Relaxed structures from a DFT study of Zn on Zr's site in HfZrO4 (P-1)

They can include metastable forms and reference structures, such as a clean host or a free molecule. Learned potentials proposed many of the starting structures, and made any amorphous part.

A periodic cell (Hf12O48ZnZr11, charge -1, net moment 1 μB), relaxed in HSE06:
72
Lattice="-6.0065 5.1987 -5.2178 -6.0416 -5.2094 -5.2139 -3.3502 0.0228 10.493" pbc="T T T"
O -8.478 -0.9 -7.023
Zn -10.241 0.009 -6.826
Hf -7.367 -2.38 -6.302
O -9.059 1.64 -5.999
O -10.955 -1.272 -5.296
O -6.255 -3.953 -5.102
O -6.271 1.272 -5.092
O -11.447 1.386 -4.949
O -8.101 -1.754 -4.393
O -8.099 3.474 -4.438
Hf -9.849 -2.793 -4.123
Hf -9.854 2.405 -4.05
Zr -12.029 -0.192 -3.701
Zr -6.918 -0.244 -3.679
O -8.638 0.878 -3.438
O -5.395 3.783 -2.753
O -5.327 -1.36 -2.703
O -10.471 -1.33 -2.694
O -5.891 -3.86 -2.502
O -5.807 1.308 -2.466
O -10.912 1.354 -2.408
O -2.551 -0.964 -1.818
O -12.782 -0.859 -1.775
O -7.646 -0.889 -1.791
O -7.674 4.319 -1.79
Zr -9.349 0.212 -1.47
Zr -4.244 0.214 -1.496
Zr -14.479 0.26 -1.476
Hf -6.431 -2.448 -1.068
Hf -6.44 2.851 -1.071
O -8.204 -3.465 -0.767
O -8.169 1.729 -0.773
O -3.043 1.71 -0.792
O -10.048 -1.255 -0.08
O -4.871 -1.274 -0.095
O -5.369 1.267 0.136
O -10.478 1.292 0.177
O -7.239 -1.681 0.819
O -7.218 3.514 0.819
O -12.362 -1.721 0.853
Hf -8.941 -2.79 1.124
Hf -8.914 2.401 1.118
Zr -6.046 -0.209 1.542
Zr -11.201 -0.195 1.606
Zr -0.887 -0.2 1.555
O -7.763 -4.294 1.849
O -12.846 0.927 1.836
O -2.64 0.879 1.823
O -7.735 0.907 1.851
O -9.542 -1.328 2.538
O -4.473 -1.33 2.535
O -9.56 3.891 2.54
O -10.08 -3.843 2.779
O -10.029 1.387 2.792
O -4.934 1.375 2.757
O -6.76 -0.856 3.454
Zr -3.35 0.254 3.724
Zr -8.483 0.225 3.752
Hf -5.585 -2.367 4.2
Hf -5.577 2.846 4.169
Hf -10.613 2.881 4.194
O -7.305 -3.441 4.462
O -7.298 1.744 4.466
O -4.012 -1.242 5.146
O -9.102 3.959 5.142
O -9.145 -1.242 5.172
O -4.481 1.292 5.376
O -6.333 -1.691 6.065
Hf -8.056 -2.836 6.403
Hf -8.033 2.392 6.376
Zr -5.138 -0.204 6.781
O -6.842 0.895 7.098

A periodic cell (Hf12O48ZnZr11, charge +4), relaxed in HSE06:
72
Lattice="-6.0065 5.1987 -5.2178 -6.0416 -5.2094 -5.2139 -3.3502 0.0228 10.493" pbc="T T T"
O -10.959 0.119 -7.908
O -8.525 -0.716 -6.904
Hf -7.395 -2.397 -6.264
O -9.166 1.845 -6.163
Zn -9.901 0.157 -5.958
O -10.927 -1.272 -5.268
O -11.335 1.256 -5.138
O -6.272 1.264 -5.148
O -6.307 -3.875 -5.016
O -8.129 3.437 -4.475
O -8.14 -1.695 -4.405
Hf -9.85 -2.796 -4.074
Hf -9.865 2.461 -4.091
Zr -6.971 -0.193 -3.679
Zr -12.098 -0.21 -3.623
O -8.702 0.862 -3.505
O -5.214 3.927 -2.815
O -5.478 -1.613 -2.685
O -10.484 -1.325 -2.666
O -10.963 1.393 -2.493
O -5.791 1.444 -2.509
O -7.544 4.375 -1.863
O -2.549 -0.905 -1.779
O -12.784 -0.851 -1.733
O -7.652 -0.758 -1.747
Zr -14.494 0.242 -1.45
Zr -9.425 0.243 -1.493
Zr -4.23 0.258 -1.495
Hf -6.508 2.819 -1.021
Hf -6.56 -2.244 -0.93
O -8.149 -3.463 -0.758
O -3.061 1.733 -0.8
O -8.238 1.793 -0.81
O -4.935 -1.195 -0.052
O -10.031 -1.235 -0.048
O -10.559 1.267 0.147
O -5.373 1.332 0.147
O -7.21 3.495 0.83
O -12.31 -1.762 0.906
O -7.246 -1.677 0.885
Hf -8.96 2.413 1.105
Hf -8.977 -2.808 1.161
Zr -1.036 -0.271 1.407
Zr -11.171 -0.211 1.566
Zr -6.025 -0.132 1.595
O -13.363 0.626 1.682
O -7.782 -4.31 1.849
O -7.764 0.914 1.835
O -2.595 0.911 1.819
O -4.431 -1.297 2.537
O -9.571 3.88 2.539
O -9.701 -1.321 2.56
O -10.098 1.367 2.712
O -10.088 -3.845 2.809
O -4.889 1.367 2.776
O -6.771 -0.833 3.474
Zr -3.309 0.239 3.745
Zr -8.487 0.262 3.706
Hf -5.552 -2.345 4.136
Hf -10.637 2.821 4.128
Hf -5.536 2.842 4.176
O -7.307 -3.409 4.411
O -7.278 1.754 4.438
O -3.996 -1.232 5.135
O -9.149 3.958 5.132
O -9.147 -1.214 5.154
O -4.446 1.3 5.38
O -6.251 -1.775 6.101
Hf -8.039 -2.604 6.177
Hf -7.98 2.345 6.271
Zr -5.109 -0.18 6.784
O -6.902 0.798 7.047

A periodic cell (Hf12O48ZnZr11, charge -1, net moment 1 μB), relaxed in HSE06:
72
Lattice="-6.0065 5.1987 -5.2178 -6.0416 -5.2094 -5.2139 -3.3502 0.0228 10.493" pbc="T T T"
O -8.521 -0.876 -7.107
Zn -10.193 0.112 -6.636
Hf -7.406 -2.365 -6.324
Hf -7.415 2.785 -6.288
O -9.11 1.741 -6.023
O -10.942 -1.256 -5.264
O -6.289 -3.924 -5.108
O -6.247 1.268 -5.084
O -11.482 1.372 -4.942
O -8.112 -1.704 -4.426
O -8.09 3.488 -4.414
Hf -9.839 -2.789 -4.105
Hf -4.787 -2.763 -4.12
Hf -9.816 2.371 -4.136
Zr -12.028 -0.191 -3.663
Zr -6.934 -0.205 -3.667
O -8.624 0.894 -3.367
O -10.469 -1.337 -2.673
O -5.344 -1.31 -2.708
O -5.364 3.811 -2.739
O -5.747 -3.848 -2.51
O -5.814 1.337 -2.457
O -10.915 1.34 -2.399
O -12.812 -0.903 -1.777
O -7.653 -0.912 -1.793
O -2.525 -0.861 -1.806
O -7.652 4.325 -1.801
Zr -14.523 0.21 -1.454
Zr -9.327 0.235 -1.461
Zr -4.244 0.239 -1.497
Hf -6.412 -2.435 -1.059
Hf -6.42 2.873 -1.064
O -8.163 -3.499 -0.752
O -3.064 1.757 -0.793
O -8.141 1.732 -0.747
O -10.02 -1.273 -0.073
O -4.897 -1.245 -0.103
O -10.456 1.275 0.187
O -5.358 1.287 0.154
O -12.337 -1.727 0.83
O -7.241 -1.674 0.805
O -7.227 3.543 0.816
Hf -8.91 -2.825 1.119
Hf -8.901 2.41 1.135
Zr -6.024 -0.224 1.54
Zr -0.855 -0.214 1.547
Zr -11.084 -0.268 1.565
O -12.847 0.912 1.593
O -2.59 0.913 1.834
O -7.741 -4.271 1.919
O -7.715 0.917 1.875
O -9.539 -1.345 2.531
O -4.457 -1.333 2.509
O -9.585 3.875 2.529
O -10.076 -3.84 2.782
O -10.037 1.349 2.79
O -4.918 1.358 2.761
O -6.781 -0.92 3.439
Zr -3.338 0.238 3.71
Zr -8.46 0.251 3.758
Hf -5.562 -2.376 4.196
Hf -5.566 2.838 4.167
O -7.266 1.717 4.475
O -7.248 -3.544 4.573
O -4.017 -1.265 5.131
O -9.146 -1.254 5.156
O -9.121 3.953 5.154
O -4.449 1.275 5.371
O -6.358 -1.672 6.061
Hf -8.04 2.419 6.376
Zr -5.151 -0.199 6.788
O -6.847 0.923 7.098

A periodic cell (Hf12O48ZnZr11, charge +3, net moment 1 μB), relaxed in HSE06:
72
Lattice="-6.0065 5.1987 -5.2178 -6.0416 -5.2094 -5.2139 -3.3502 0.0228 10.493" pbc="T T T"
O -9.181 0.578 -7.032
Zn -11.116 0.042 -6.585
Hf -7.254 -2.58 -6.217
O -8.97 1.685 -6.21
O -11.015 -1.317 -5.278
O -6.266 -3.947 -5.09
O -11.426 1.253 -5.081
O -6.218 1.258 -5.125
O -8.153 -1.625 -4.583
O -8.136 3.403 -4.517
Hf -9.809 -2.81 -4.14
Hf -9.861 2.383 -4.093
Zr -6.92 -0.202 -3.723
Zr -12.062 -0.28 -3.618
O -8.623 0.908 -3.424
O -10.46 -1.386 -2.7
O -5.347 -1.335 -2.696
O -5.378 3.826 -2.701
O -5.884 -3.853 -2.533
O -10.941 1.328 -2.477
O -5.791 1.316 -2.497
O -7.7 -0.946 -1.889
O -12.763 -0.949 -1.754
O -2.466 -0.882 -1.798
O -7.659 4.268 -1.835
Zr -9.359 0.199 -1.549
Zr -4.197 0.191 -1.519
Zr -14.42 0.194 -1.442
Hf -6.51 -2.353 -1.072
Hf -6.493 2.721 -1.072
O -3.046 1.806 -0.877
O -8.157 1.647 -0.756
O -8.17 -3.543 -0.72
O -9.992 -1.283 -0.071
O -4.907 -1.311 -0.103
O -10.459 1.25 0.12
O -5.318 1.252 0.129
O -7.261 -1.685 0.791
O -7.227 3.472 0.814
O -12.329 -1.657 0.953
Hf -8.909 -2.863 1.134
Hf -8.893 2.375 1.12
Zr -11.022 -0.201 1.44
Zr -0.971 -0.297 1.492
Zr -6.02 -0.228 1.549
O -2.605 0.891 1.788
O -7.674 -4.271 1.931
O -7.72 0.87 1.883
O -12.655 1.015 2.099
O -4.452 -1.375 2.51
O -9.504 3.853 2.539
O -9.834 -1.346 2.658
O -9.988 -3.905 2.789
O -10.013 1.336 2.753
O -4.911 1.317 2.774
O -6.809 -0.973 3.423
Zr -3.342 0.202 3.731
Zr -8.43 0.232 3.768
Hf -10.543 2.866 4.128
Hf -5.58 -2.402 4.189
Hf -5.519 2.771 4.184
O -7.239 1.716 4.514
O -7.205 -3.618 4.672
O -4.016 -1.286 5.13
O -9.079 -1.307 5.195
O -9.089 3.947 5.184
O -4.448 1.276 5.397
O -6.319 -1.723 6.083
Hf -8.058 -2.729 6.398
Hf -7.984 2.384 6.389
Zr -5.113 -0.222 6.791
O -6.82 0.877 7.088

A periodic cell (Hf12O48ZnZr11, charge +2), relaxed in DD-RSH-CAM:
72
Lattice="-6.0065 5.1987 -5.2178 -6.0416 -5.2094 -5.2139 -3.3502 0.0228 10.493" pbc="T T T"
O -9.131 0.594 -7.067
Zn -11.016 0.053 -6.595
Hf -7.253 -2.593 -6.216
O -8.933 1.661 -6.208
O -11.014 -1.368 -5.255
O -6.262 -3.956 -5.117
O -6.201 1.251 -5.111
O -11.402 1.295 -5.022
O -8.15 -1.628 -4.588
O -8.139 3.408 -4.535
Hf -9.829 -2.799 -4.148
Hf -4.741 -2.758 -4.089
Hf -9.879 2.377 -4.077
Zr -12.028 -0.262 -3.652
Zr -6.921 -0.213 -3.708
O -8.61 0.907 -3.404
O -10.455 -1.371 -2.693
O -5.328 -1.32 -2.694
O -5.427 3.781 -2.746
O -5.88 -3.824 -2.573
O -5.781 1.29 -2.477
O -10.906 1.323 -2.432
O -7.689 -0.969 -1.895
O -12.767 -0.956 -1.785
O -2.473 -0.888 -1.825
O -7.679 4.26 -1.847
Zr -14.406 0.193 -1.459
Zr -9.329 0.197 -1.535
Zr -4.207 0.186 -1.513
Hf -6.474 -2.397 -1.078
Hf -6.469 2.747 -1.073
O -3.037 1.784 -0.859
O -8.157 -3.563 -0.704
O -8.128 1.637 -0.735
O -10.003 -1.278 -0.068
O -4.904 -1.315 -0.112
O -5.314 1.227 0.135
O -10.436 1.254 0.14
O -7.277 -1.663 0.773
O -7.258 3.525 0.79
O -12.342 -1.628 0.941
Hf -8.892 -2.87 1.127
Hf -8.876 2.388 1.118
Zr -11.013 -0.199 1.435
Zr -0.964 -0.295 1.506
Zr -6.033 -0.234 1.534
O -2.611 0.881 1.803
O -7.651 -4.256 1.943
O -7.699 0.895 1.904
O -12.603 1.066 2.11
O -4.487 -1.371 2.502
O -9.523 3.86 2.523
O -9.853 -1.339 2.662
O -9.971 -3.904 2.778
O -9.981 1.34 2.767
O -4.908 1.328 2.778
O -6.827 -0.984 3.413
Zr -3.338 0.207 3.716
Zr -8.419 0.244 3.777
Hf -10.545 2.881 4.127
Hf -5.593 -2.404 4.2
Hf -5.526 2.782 4.178
O -7.23 1.712 4.523
O -7.202 -3.633 4.688
O -4.038 -1.28 5.117
O -9.091 -1.31 5.198
O -9.093 3.954 5.159
O -4.437 1.282 5.394
O -6.337 -1.706 6.07
Hf -8.003 2.39 6.403
Zr -5.13 -0.221 6.782
O -6.809 0.902 7.105

A periodic cell (Hf12O48ZnZr11, charge +1, net moment 1 μB), relaxed in DD-RSH-CAM:
72
Lattice="-6.0065 5.1987 -5.2178 -6.0416 -5.2094 -5.2139 -3.3502 0.0228 10.493" pbc="T T T"
Zn -10.772 0.05 -6.779
O -8.795 0.322 -6.347
Hf -7.239 -2.564 -6.2
O -8.806 1.544 -5.967
O -11.009 -1.343 -5.307
O -6.246 -3.962 -5.119
O -11.338 1.304 -5.051
O -6.207 1.261 -5.104
O -8.134 -1.674 -4.531
O -8.124 3.455 -4.519
Hf -9.847 -2.789 -4.156
Hf -9.858 2.385 -4.048
Zr -12.025 -0.234 -3.714
Zr -6.892 -0.24 -3.687
O -8.592 0.905 -3.382
O -5.428 3.752 -2.758
O -5.31 -1.375 -2.696
O -10.461 -1.348 -2.722
O -5.941 -3.863 -2.536
O -5.775 1.265 -2.468
O -10.904 1.341 -2.447
O -7.662 -0.957 -1.862
O -12.746 -0.897 -1.797
O -2.493 -0.945 -1.831
O -7.692 4.268 -1.843
Zr -14.401 0.226 -1.507
Zr -9.334 0.19 -1.526
Zr -4.214 0.174 -1.513
Hf -6.454 -2.429 -1.072
Hf -6.468 2.77 -1.082
O -3.034 1.785 -0.872
O -8.191 -3.517 -0.726
O -8.15 1.656 -0.741
O -10.033 -1.262 -0.083
O -4.893 -1.308 -0.1
O -5.325 1.23 0.127
O -10.478 1.28 0.127
O -7.271 -1.677 0.797
O -7.239 3.505 0.792
O -12.33 -1.711 0.909
Hf -8.951 -2.819 1.108
Hf -8.894 2.394 1.103
Zr -0.943 -0.261 1.526
Zr -6.05 -0.217 1.536
Zr -11.184 -0.092 1.467
O -2.629 0.884 1.792
O -7.696 -4.274 1.852
O -12.861 0.845 1.872
O -7.745 0.882 1.875
O -4.494 -1.349 2.51
O -9.513 3.894 2.516
O -9.923 -1.297 2.67
O -9.99 -3.874 2.767
O -4.919 1.349 2.763
O -10.024 1.398 2.757
O -6.82 -0.912 3.422
Zr -3.342 0.233 3.712
Zr -8.478 0.235 3.766
Hf -5.592 -2.371 4.167
Hf -5.549 2.808 4.174
Hf -10.51 2.917 4.154
O -7.28 -3.483 4.501
O -7.268 1.728 4.479
O -4.023 -1.259 5.115
O -9.069 3.969 5.144
O -9.104 -1.285 5.192
O -4.462 1.282 5.379
O -6.301 -1.734 6.068
Hf -8.005 -2.845 6.421
Hf -7.99 2.371 6.385
Zr -5.125 -0.223 6.769
O -6.818 0.864 7.093

A periodic cell (Hf12O48ZnZr11), relaxed in DD-RSH-CAM:
72
Lattice="-6.0065 5.1987 -5.2178 -6.0416 -5.2094 -5.2139 -3.3502 0.0228 10.493" pbc="T T T"
O -8.545 -0.965 -7.11
O -9.161 1.646 -6.859
Zn -10.304 -0.089 -6.679
Hf -7.401 -2.395 -6.303
O -10.991 -1.332 -5.265
O -6.264 -3.944 -5.106
O -6.26 1.262 -5.096
O -11.31 1.341 -4.983
O -8.187 3.348 -4.57
O -8.135 -1.719 -4.427
Hf -9.85 -2.813 -4.103
Hf -4.771 -2.789 -4.078
Hf -9.906 2.438 -3.968
Zr -12.038 -0.215 -3.677
Zr -6.961 -0.221 -3.675
O -8.661 0.894 -3.411
O -5.416 3.808 -2.76
O -10.502 -1.333 -2.682
O -5.358 -1.328 -2.694
O -5.852 -3.877 -2.571
O -5.811 1.318 -2.466
O -10.923 1.348 -2.362
O -7.731 4.221 -1.895
O -12.845 -0.951 -1.84
O -7.677 -0.943 -1.821
O -2.522 -0.858 -1.847
Zr -9.345 0.202 -1.463
Zr -4.238 0.23 -1.491
Zr -14.48 0.243 -1.445
Hf -6.403 -2.456 -1.078
Hf -6.468 2.829 -1.078
O -8.119 -3.568 -0.714
O -8.146 1.674 -0.728
O -3.042 1.699 -0.743
O -10.044 -1.274 -0.072
O -4.883 -1.285 -0.09
O -10.456 1.277 0.221
O -5.362 1.255 0.154
O -7.235 -1.672 0.76
O -12.431 -1.575 0.795
O -7.277 3.59 0.752
Hf -8.899 -2.812 1.129
Hf -8.898 2.394 1.128
Zr -6.059 -0.219 1.539
Zr -0.916 -0.232 1.515
Zr -11.116 -0.244 1.628
O -2.622 0.866 1.838
O -7.669 0.95 1.907
O -7.674 -4.208 1.964
O -12.541 1.341 2.211
O -9.566 -1.318 2.519
O -9.594 3.878 2.521
O -4.507 -1.331 2.552
O -10.024 -3.836 2.79
O -9.942 1.35 2.799
O -4.9 1.357 2.789
O -6.829 -0.977 3.4
Zr -3.337 0.235 3.737
Zr -8.443 0.228 3.782
Hf -10.676 2.854 4.091
Hf -5.575 2.851 4.18
Hf -5.611 -2.384 4.254
O -7.24 1.688 4.535
O -7.2 -3.641 4.726
O -4.051 -1.26 5.137
O -9.176 3.949 5.125
O -9.162 -1.278 5.177
O -4.437 1.307 5.396
O -6.418 -1.578 6.018
Hf -8.053 2.408 6.372
Zr -5.162 -0.168 6.778
O -6.817 0.995 7.145

A periodic cell (Hf12O48ZnZr11, charge -1, net moment 1 μB), relaxed in DD-RSH-CAM:
72
Lattice="-6.0065 5.1987 -5.2178 -6.0416 -5.2094 -5.2139 -3.3502 0.0228 10.493" pbc="T T T"
O -8.529 -0.89 -7.125
Zn -10.192 0.098 -6.592
Hf -7.414 -2.37 -6.327
Hf -7.414 2.787 -6.29
O -9.092 1.728 -5.999
O -10.956 -1.273 -5.258
O -6.283 -3.923 -5.106
O -6.234 1.271 -5.074
O -11.468 1.365 -4.945
O -8.122 -1.691 -4.44
O -8.097 3.506 -4.431
Hf -9.837 -2.793 -4.101
Hf -4.797 -2.747 -4.139
Hf -9.812 2.375 -4.138
Zr -12.037 -0.196 -3.663
Zr -6.945 -0.199 -3.667
O -8.617 0.91 -3.348
O -10.482 -1.334 -2.675
O -5.359 -1.305 -2.724
O -5.382 3.809 -2.744
O -5.729 -3.843 -2.521
O -10.907 1.337 -2.396
O -5.802 1.334 -2.449
O -12.819 -0.913 -1.792
O -7.663 -0.923 -1.81
O -2.541 -0.882 -1.829
O -7.661 4.315 -1.814
Zr -14.512 0.219 -1.453
Zr -9.328 0.234 -1.463
Zr -4.242 0.237 -1.5
Hf -6.415 -2.441 -1.066
Hf -6.43 2.867 -1.062
O -3.054 1.736 -0.771
O -8.155 -3.513 -0.742
O -8.137 1.716 -0.732
O -10.025 -1.279 -0.077
O -4.908 -1.251 -0.116
O -10.452 1.269 0.195
O -5.346 1.279 0.161
O -12.348 -1.7 0.813
O -7.242 -1.67 0.789
O -7.238 3.55 0.803
Hf -8.9 -2.832 1.12
Hf -8.903 2.41 1.135
Zr -6.029 -0.225 1.538
Zr -0.858 -0.211 1.549
Zr -11.068 -0.283 1.571
O -12.79 0.976 1.638
O -7.734 -4.27 1.924
O -7.706 0.928 1.888
O -2.579 0.923 1.855
O -9.54 -1.348 2.525
O -4.471 -1.332 2.502
O -9.598 3.878 2.522
O -10.064 -3.845 2.788
O -10.02 1.343 2.799
O -4.903 1.358 2.769
O -6.788 -0.921 3.419
Zr -3.336 0.234 3.714
Zr -8.451 0.254 3.759
Hf -5.58 -2.378 4.189
Hf -5.569 2.837 4.167
O -7.257 1.707 4.493
O -7.256 -3.538 4.572
O -9.166 -1.251 5.148
O -4.033 -1.27 5.123
O -9.131 3.955 5.146
O -4.439 1.276 5.379
O -6.374 -1.651 6.037
Hf -8.035 2.422 6.378
Zr -5.156 -0.199 6.786
O -6.833 0.943 7.117

A periodic cell (Hf12O48ZnZr11, charge -2), relaxed in DD-RSH-CAM:
72
Lattice="-6.0065 5.1987 -5.2178 -6.0416 -5.2094 -5.2139 -3.3502 0.0228 10.493" pbc="T T T"
O -8.494 -0.936 -7.065
Zn -10.135 0.164 -6.738
Hf -7.371 -2.375 -6.311
Hf -7.409 2.79 -6.28
O -9.082 1.733 -5.96
O -10.953 -1.266 -5.286
O -6.245 -3.954 -5.1
O -6.244 1.258 -5.075
O -11.479 1.377 -4.938
O -8.111 -1.726 -4.416
O -8.106 3.509 -4.42
Hf -9.843 -2.79 -4.121
Hf -9.807 2.357 -4.132
Zr -12.037 -0.196 -3.696
Zr -6.919 -0.244 -3.673
O -8.602 0.89 -3.347
O -5.411 3.781 -2.762
O -5.333 -1.352 -2.721
O -10.485 -1.335 -2.69
O -5.868 -3.853 -2.505
O -5.796 1.31 -2.452
O -10.903 1.329 -2.409
O -12.807 -0.89 -1.793
O -7.653 -0.922 -1.804
O -2.535 -0.888 -1.835
O -7.677 4.309 -1.801
Zr -14.506 0.225 -1.472
Zr -9.33 0.224 -1.464
Zr -4.236 0.225 -1.499
Hf -6.424 -2.454 -1.071
Hf -6.423 2.87 -1.065
O -8.194 -3.487 -0.752
O -3.037 1.709 -0.771
O -8.139 1.712 -0.738
O -10.058 -1.261 -0.083
O -4.913 -1.247 -0.111
O -10.46 1.292 0.178
O -5.352 1.28 0.153
O -12.375 -1.712 0.818
O -7.253 -1.671 0.804
O -7.231 3.531 0.804
Hf -8.932 -2.8 1.123
Hf -8.913 2.403 1.127
Zr -6.04 -0.223 1.535
Zr -11.207 -0.207 1.599
Zr -0.863 -0.203 1.558
O -12.828 0.926 1.812
O -2.616 0.903 1.843
O -7.765 -4.297 1.869
O -7.721 0.923 1.873
O -9.547 -1.332 2.527
O -4.488 -1.341 2.505
O -9.593 3.884 2.51
O -10.068 -3.843 2.781
O -10.025 1.363 2.799
O -4.917 1.363 2.764
O -6.774 -0.879 3.43
Zr -3.342 0.242 3.714
Zr -8.479 0.232 3.751
Hf -5.585 -2.379 4.172
Hf -5.577 2.841 4.167
O -7.302 -3.468 4.459
O -7.279 1.718 4.477
O -4.026 -1.252 5.117
O -9.139 3.944 5.133
O -9.155 -1.251 5.156
O -4.466 1.29 5.379
O -6.338 -1.685 6.041
Hf -8.041 -2.846 6.395
Hf -8.049 2.407 6.364
Zr -5.148 -0.204 6.775
O -6.841 0.92 7.101

A periodic cell (Hf12O48ZnZr11, charge -1, net moment 1 μB), relaxed in DD-RSH-CAM:
72
Lattice="-6.0065 5.1987 -5.2178 -6.0416 -5.2094 -5.2139 -3.3502 0.0228 10.493" pbc="T T T"
O -8.498 -0.937 -7.057
Zn -10.245 -0.002 -6.836
Hf -7.372 -2.38 -6.303
O -9.047 1.618 -5.983
O -10.971 -1.28 -5.303
O -6.241 -3.952 -5.092
O -6.262 1.276 -5.084
O -11.435 1.392 -4.935
O -8.11 3.493 -4.46
O -8.115 -1.732 -4.414
Hf -9.845 -2.794 -4.122
Hf -9.852 2.409 -4.042
Zr -12.034 -0.194 -3.705
Zr -6.924 -0.245 -3.678
O -8.625 0.898 -3.415
O -5.419 3.776 -2.767
O -5.341 -1.358 -2.71
O -10.487 -1.325 -2.704
O -5.88 -3.865 -2.494
O -5.79 1.3 -2.456
O -10.897 1.356 -2.398
O -2.557 -0.977 -1.84
O -12.798 -0.88 -1.801
O -7.661 -0.911 -1.813
O -7.69 4.298 -1.812
Zr -9.345 0.212 -1.471
Zr -4.235 0.212 -1.493
Zr -14.471 0.264 -1.476
Hf -6.432 -2.449 -1.067
Hf -6.446 2.848 -1.073
O -8.156 1.706 -0.75
O -3.03 1.688 -0.767
O -8.188 -3.488 -0.743
O -10.059 -1.257 -0.092
O -4.881 -1.276 -0.101
O -5.356 1.267 0.146
O -10.466 1.295 0.186
O -12.379 -1.699 0.827
O -7.249 -1.66 0.797
O -7.235 3.537 0.794
Hf -8.936 -2.787 1.125
Hf -8.91 2.4 1.119
Zr -6.053 -0.207 1.541
Zr -11.209 -0.196 1.605
Zr -0.894 -0.198 1.554
O -2.625 0.9 1.849
O -7.745 -4.27 1.873
O -12.828 0.95 1.86
O -7.72 0.929 1.874
O -9.555 -1.322 2.528
O -4.488 -1.326 2.528
O -9.573 3.895 2.533
O -10.061 -3.844 2.787
O -10.015 1.386 2.802
O -4.919 1.372 2.768
O -6.778 -0.878 3.43
Zr -3.345 0.256 3.729
Zr -8.48 0.226 3.753
Hf -5.59 -2.365 4.201
Hf -5.582 2.847 4.167
Hf -10.61 2.888 4.19
O -7.289 -3.462 4.487
O -7.285 1.72 4.488
O -4.025 -1.243 5.138
O -9.111 3.96 5.13
O -9.16 -1.242 5.163
O -4.467 1.296 5.386
O -6.347 -1.668 6.044
Hf -8.05 -2.838 6.407
Hf -8.03 2.389 6.376
Zr -5.142 -0.202 6.78
O -6.824 0.916 7.122

A periodic cell (Hf12O48ZnZr11, charge +4), relaxed in DD-RSH-CAM:
72
Lattice="-6.0065 5.1987 -5.2178 -6.0416 -5.2094 -5.2139 -3.3502 0.0228 10.493" pbc="T T T"
O -10.92 0.119 -7.881
O -8.455 -0.738 -6.962
O -9.237 2.54 -6.532
Hf -7.412 -2.395 -6.299
Zn -9.876 0.018 -5.951
O -11.012 -1.329 -5.187
O -11.268 1.366 -5.166
O -6.23 1.255 -5.131
O -6.276 -3.894 -5.018
O -8.065 3.417 -4.455
O -8.174 -1.715 -4.449
Hf -9.878 -2.8 -4.07
Hf -9.879 2.515 -4.103
Zr -7.027 -0.232 -3.707
O -8.731 0.854 -3.688
Zr -12.078 -0.198 -3.648
O -5.195 3.954 -2.814
O -5.53 -1.609 -2.698
O -10.494 -1.317 -2.656
O -10.919 1.384 -2.481
O -5.779 1.467 -2.488
O -7.542 4.37 -1.872
O -12.808 -0.888 -1.781
O -7.681 -0.753 -1.798
O -2.847 -1.297 -1.666
Zr -9.432 0.217 -1.474
Zr -14.468 0.265 -1.449
Zr -4.35 0.311 -1.447
Hf -6.533 2.851 -0.963
Hf -6.524 -2.277 -0.917
O -3.052 1.649 -0.763
O -8.25 1.766 -0.778
O -8.127 -3.477 -0.75
O -10.041 -1.245 -0.066
O -4.967 -1.14 -0.023
O -10.562 1.273 0.191
O -5.409 1.328 0.159
O -7.271 -1.629 0.837
O -7.311 3.562 0.821
O -12.295 -1.776 0.891
Hf -8.944 -2.797 1.15
Hf -8.972 2.402 1.117
Zr -1.009 -0.274 1.414
Zr -11.159 -0.25 1.615
Zr -6.044 -0.134 1.606
O -13.342 0.622 1.699
O -2.576 0.908 1.837
O -7.748 -4.264 1.885
O -7.735 0.957 1.883
O -9.617 -1.347 2.534
O -4.438 -1.302 2.534
O -9.693 3.901 2.566
O -10.094 -3.872 2.805
O -10.046 1.347 2.759
O -4.873 1.367 2.777
O -6.776 -0.879 3.44
Zr -8.461 0.216 3.714
Zr -3.282 0.246 3.726
Hf -5.544 -2.364 4.142
Hf -10.507 2.783 4.18
Hf -5.548 2.848 4.167
O -7.28 -3.437 4.453
O -7.234 1.68 4.51
O -4.007 -1.236 5.123
O -9.091 3.955 5.138
O -9.171 -1.241 5.151
O -4.419 1.286 5.368
O -6.286 -1.696 6.055
Hf -8.037 -2.608 6.197
Hf -7.93 2.321 6.317
Zr -5.076 -0.151 6.696
O -6.832 0.79 7.171
